Relaxed structures: C2/c MgGeO3(110) on Pbam Ca2SnO4(111)

2 cells of MgGeO3(110) on 1 of Ca2SnO4(111), with [1-10] along [10-1]; the film is strained by +1.9% and −1.5% in the plane and +0.3% along its normal. The learned potential PET-MAD placed the film on the substrate, for up to three pairs of terminations. DFT then relaxed up to 6 Å on each side of the interface, with the rest of the substrate held and the rest of the film rigid, and the same atoms of each slab alone.

The interface (28 Ca, 24 Ge, 24 Mg, 128 O and 14 Sn atoms), relaxed in r2SCAN+rVV10:
218
Lattice="6.612 0 0 1.6152 10.0887 0 0 0 51.2" pbc="T T F"
O 7.226 8.721 6.531
O 1.829 0.023 6.836
Ca 6.734 3.778 6.781
O 5.851 5.804 6.962
Ca 5.01 8.507 6.972
O 4.54 3.338 7.154
Sn 6.548 0.04 7.512
Sn 4.016 5.229 7.613
O 3.272 7.055 7.557
Ca 2.81 1.874 7.666
O 2.01 4.478 7.923
Ca 7.611 6.909 7.899
O 0.409 1.945 8.132
O 4.548 0.5 8.363
O 5.707 7.803 9.184
Ca 5.21 2.7 9.426
O 1.758 9.224 9.368
O 4.228 4.992 9.641
Ca 3.453 7.733 9.815
O 2.924 2.48 9.932
Sn 2.243 4.379 10.111
Sn 6.372 9.464 10.115
O 1.606 6.288 10.205
Ca 1.114 1.114 10.411
O 6.937 3.707 10.704
Ca 5.968 6.064 10.762
O 5.459 1.052 11.039
O 4.441 9.703 11.007
O 4.087 6.959 11.924
O 6.712 8.406 11.946
Ca 3.612 1.968 12.137
O 2.598 4.274 12.213
Ca 1.814 6.901 12.519
O 1.34 1.696 12.669
Sn 0.656 3.6 12.823
Sn 4.77 8.644 12.823
O 6.585 5.504 12.977
Ca 6.111 0.299 13.128
O 5.326 2.925 13.434
Ca 4.312 5.231 13.51
O 3.838 0.241 13.723
O 2.828 8.882 13.701
O 2.471 6.159 14.65
O 5.097 7.607 14.672
Ca 1.997 1.168 14.863
O 0.983 3.474 14.939
Ca 6.811 6.101 15.245
O 6.336 0.896 15.396
Sn 5.653 2.8 15.549
Sn 3.155 7.844 15.549
O 4.97 4.704 15.703
Ca 6.111 9.588 15.854
O 3.711 2.125 16.16
Ca 2.697 4.431 16.236
O 7.824 8.082 16.427
O 3.838 9.53 16.449
O 7.468 5.359 17.376
O 3.482 6.807 17.398
Ca 0.382 0.368 17.589
O 5.98 2.674 17.665
Ca 5.196 5.301 17.971
O 4.721 0.096 18.121
Sn 4.038 2 18.275
Sn 1.54 7.044 18.275
O 3.355 3.904 18.429
Ca 4.495 8.788 18.58
O 2.096 1.326 18.886
Ca 1.082 3.631 18.962
O 6.209 7.282 19.153
O 2.223 8.73 19.175
O 5.838 4.584 20.082
O 1.885 6.01 20.108
Ca 6.963 9.621 20.35
O 4.356 1.866 20.382
Ca 3.568 4.474 20.691
O 4.722 9.382 20.903
Sn 2.422 1.191 20.995
Sn 6.571 6.255 20.976
O 1.756 3.097 21.132
Ca 2.851 7.986 21.309
O 0.48 0.523 21.507
Ca 6.096 2.806 21.602
O 4.618 6.509 21.896
O 7.179 7.88 21.997
O 6.892 5.137 22.722
O 4.256 3.697 22.833
O 2.682 1.116 23.162
Ca 5.266 8.852 23.21
Ca 1.874 3.615 23.46
O 3.018 8.567 23.469
Sn 0.707 0.353 23.621
Sn 4.99 5.413 23.57
O 6.664 2.265 23.741
Ca 1.443 7.023 24.237
O 7.015 9.906 24.212
Ca 4.518 1.973 24.315
O 3.256 5.683 24.523
O 5.987 6.158 25.123
O 1.592 4.275 25.597
O 0.933 0.087 25.701
O 4.451 3.675 26.026
O 5.225 8.954 26.102
Mg 7.271 9.538 26.144
Mg 6.399 4.403 26.193
Ge 3.095 4.83 26.253
O 7.721 7.689 26.664
Ge 3.908 9.888 26.714
Mg 5.658 7.12 26.911
O 6.678 2.663 27.052
O 3.581 6.395 27.104
O 2.835 1.462 27.15
Mg 4.808 2.273 27.528
O 5.369 0.381 27.827
O 6.217 5.442 27.839
Ge 1.546 2.561 27.922
Ge 2.345 7.44 27.879
O 2.524 4.059 28.051
O 3.198 9.042 28.141
O 5.802 8.213 29.082
O 4.968 3.23 29.225
O 1.194 1.814 29.441
Ge 5.837 4.79 29.366
O 1.887 6.843 29.409
Ge 6.629 9.773 29.351
O 3.757 0.788 30.013
Mg 2.496 5.038 30.033
O 4.55 5.839 30.029
Mg 1.667 0.016 30.102
O 7.103 4.537 30.518
O 7.893 9.573 30.519
Ge 4.247 2.407 30.644
Ge 5.096 7.46 30.564
O 3.729 8.377 30.997
O 2.901 3.346 31.062
Mg 1.006 2.681 31.281
Mg 1.813 7.725 31.281
O 5.585 2.174 31.708
O 6.392 7.218 31.708
O 1.502 0.828 32.029
O 2.309 5.873 32.029
Mg 6.079 0.319 32.456
Mg 6.887 5.364 32.456
O 4.962 4.765 32.763
O 5.769 9.809 32.763
Ge 2.774 0.618 33.196
O 0.808 3.51 33.201
Ge 3.581 5.662 33.196
O 1.615 8.555 33.201
Mg 5.404 2.995 33.611
Mg 6.211 8.039 33.611
O 3.307 2.256 33.739
O 4.115 7.301 33.739
O 6.021 1.196 34.273
O 6.828 6.24 34.273
Ge 2.02 3.299 34.433
Ge 2.828 8.343 34.433
O 2.86 4.883 34.666
O 3.668 9.927 34.666
O 5.551 3.96 35.537
O 6.359 9.005 35.537
Ge 5.583 0.5 35.77
Ge 6.391 5.545 35.77
O 1.583 2.603 35.93
O 2.39 7.648 35.93
O 4.297 1.544 36.464
O 5.104 6.588 36.464
Mg 2.199 0.806 36.593
Mg 3.006 5.85 36.593
O 0.183 0.292 37.003
Ge 4.828 3.182 37.007
O 0.991 5.336 37.003
Ge 5.635 8.226 37.007
O 3.448 4.079 37.441
O 4.256 9.124 37.441
Mg 1.522 3.481 37.747
Mg 2.329 8.525 37.747
O 6.1 2.974 38.174
O 6.908 8.018 38.174
O 2.018 1.628 38.495
O 2.825 6.673 38.495
Mg 6.595 1.119 38.923
Mg 7.402 6.164 38.923
O 4.67 0.521 39.229
O 5.477 5.565 39.229
Ge 3.303 1.425 39.635
Ge 4.111 6.47 39.635
O 1.307 4.328 39.69
O 2.114 9.372 39.69
Mg 5.907 3.826 40.137
Mg 6.714 8.87 40.137
O 3.82 3.047 40.205
O 4.628 8.092 40.205
O 6.466 2.035 40.761
O 7.274 7.079 40.761
Ge 2.538 4.098 40.889
Ge 3.346 9.142 40.889
O 2.582 0.626 41.077
O 3.389 5.67 41.077
O 5.949 4.868 42.102
O 6.756 9.912 42.102
Ge 6.057 1.385 42.297
Ge 6.864 6.429 42.297
O 2.151 3.387 42.394
O 2.959 8.431 42.394
Mg 2.751 1.538 42.892
Mg 3.558 6.582 42.892
O 4.793 2.411 43.087
O 5.6 7.455 43.087
O 0.816 1.152 43.307
O 1.624 6.196 43.307
Ge 5.344 4.065 43.67
Ge 6.151 9.109 43.67
Mg 1.866 4.439 44.037
Mg 2.674 9.483 44.037
O 3.878 4.926 44.059
O 4.686 9.97 44.059
O 6.704 3.995 44.675
O 7.512 9.039 44.675

The strained slab of C2/c MgGeO3(110) alone (24 Ge, 24 Mg and 72 O atoms), relaxed in r2SCAN+rVV10:
120
Lattice="6.612 0 0 1.6152 10.0887 0 0 0 33.6" pbc="T T F"
O 1.677 4.884 7.224
O 2.485 9.929 7.224
O 4.499 3.944 7.841
O 5.306 8.989 7.841
Mg 6.517 4.432 7.86
Mg 7.324 9.476 7.86
Ge 3.038 4.811 8.231
Ge 3.845 9.855 8.231
O 6.756 2.679 8.604
O 7.564 7.724 8.604
O 2.781 1.421 8.807
O 3.589 6.466 8.807
Mg 4.824 2.295 9.019
Mg 5.632 7.339 9.019
O 5.416 0.441 9.507
O 6.223 5.485 9.507
Ge 1.522 2.446 9.606
Ge 2.33 7.491 9.606
O 2.439 4.007 9.803
O 3.246 9.051 9.803
O 4.979 3.213 10.835
O 5.787 8.257 10.835
Ge 5.841 4.78 11.019
Ge 6.649 9.824 11.019
O 1.127 1.788 11.138
O 1.934 6.832 11.138
O 3.756 0.797 11.696
O 4.564 5.842 11.696
Mg 2.482 5.04 11.766
Mg 3.29 10.085 11.766
O 7.087 4.526 12.198
O 7.894 9.57 12.198
Ge 4.271 2.415 12.289
Ge 5.078 7.459 12.289
O 2.912 3.335 12.721
O 3.719 8.379 12.721
Mg 1.003 2.676 12.968
Mg 1.81 7.721 12.968
O 5.582 2.169 13.396
O 6.389 7.213 13.396
O 1.499 0.824 13.716
O 2.306 5.868 13.716
Mg 6.076 0.315 14.144
Mg 6.884 5.359 14.144
O 4.958 4.76 14.45
O 5.766 9.805 14.45
Ge 2.771 0.614 14.884
O 0.804 3.506 14.889
Ge 3.578 5.658 14.884
O 1.612 8.55 14.889
Mg 5.401 2.99 15.299
Mg 6.208 8.035 15.299
O 3.304 2.252 15.427
O 4.112 7.296 15.427
O 6.018 1.191 15.961
O 6.825 6.235 15.961
Ge 2.017 3.294 16.12
Ge 2.825 8.338 16.12
O 2.857 4.878 16.354
O 3.665 9.922 16.354
O 5.548 3.955 17.225
O 6.356 9 17.225
Ge 5.58 0.496 17.458
Ge 6.387 5.54 17.458
O 1.579 2.599 17.617
O 2.387 7.643 17.617
O 4.293 1.539 18.152
O 5.101 6.583 18.152
Mg 2.196 0.801 18.281
Mg 3.003 5.846 18.281
O 0.18 0.287 18.691
Ge 4.824 3.177 18.695
O 0.988 5.331 18.691
Ge 5.632 8.221 18.695
O 3.445 4.075 19.129
O 4.252 9.119 19.129
Mg 1.518 3.476 19.435
Mg 2.326 8.521 19.435
O 6.097 2.969 19.862
O 6.905 8.014 19.862
O 2.014 1.624 20.183
O 2.822 6.668 20.183
Mg 6.591 1.115 20.61
Mg 7.399 6.159 20.61
O 4.666 0.516 20.917
O 5.474 5.56 20.917
Ge 3.3 1.421 21.323
Ge 4.108 6.465 21.323
O 1.303 4.323 21.378
O 2.111 9.367 21.378
Mg 5.904 3.821 21.825
Mg 6.711 8.866 21.825
O 3.817 3.043 21.893
O 4.625 8.087 21.893
O 6.463 2.03 22.449
O 7.27 7.074 22.449
Ge 2.535 4.093 22.577
Ge 3.343 9.137 22.577
O 2.578 0.621 22.765
O 3.386 5.665 22.765
O 5.945 4.863 23.789
O 6.753 9.908 23.789
Ge 6.053 1.38 23.984
Ge 6.861 6.425 23.984
O 2.148 3.382 24.082
O 2.956 8.427 24.082
Mg 2.747 1.533 24.58
Mg 3.555 6.577 24.58
O 4.789 2.406 24.775
O 5.597 7.451 24.775
O 0.813 1.147 24.995
O 1.621 6.191 24.995
Ge 5.34 4.06 25.358
Ge 6.148 9.105 25.358
Mg 1.863 4.434 25.725
O 3.875 4.921 25.747
Mg 2.67 9.478 25.725
O 4.682 9.966 25.747
O 6.701 3.99 26.363
O 7.509 9.034 26.363
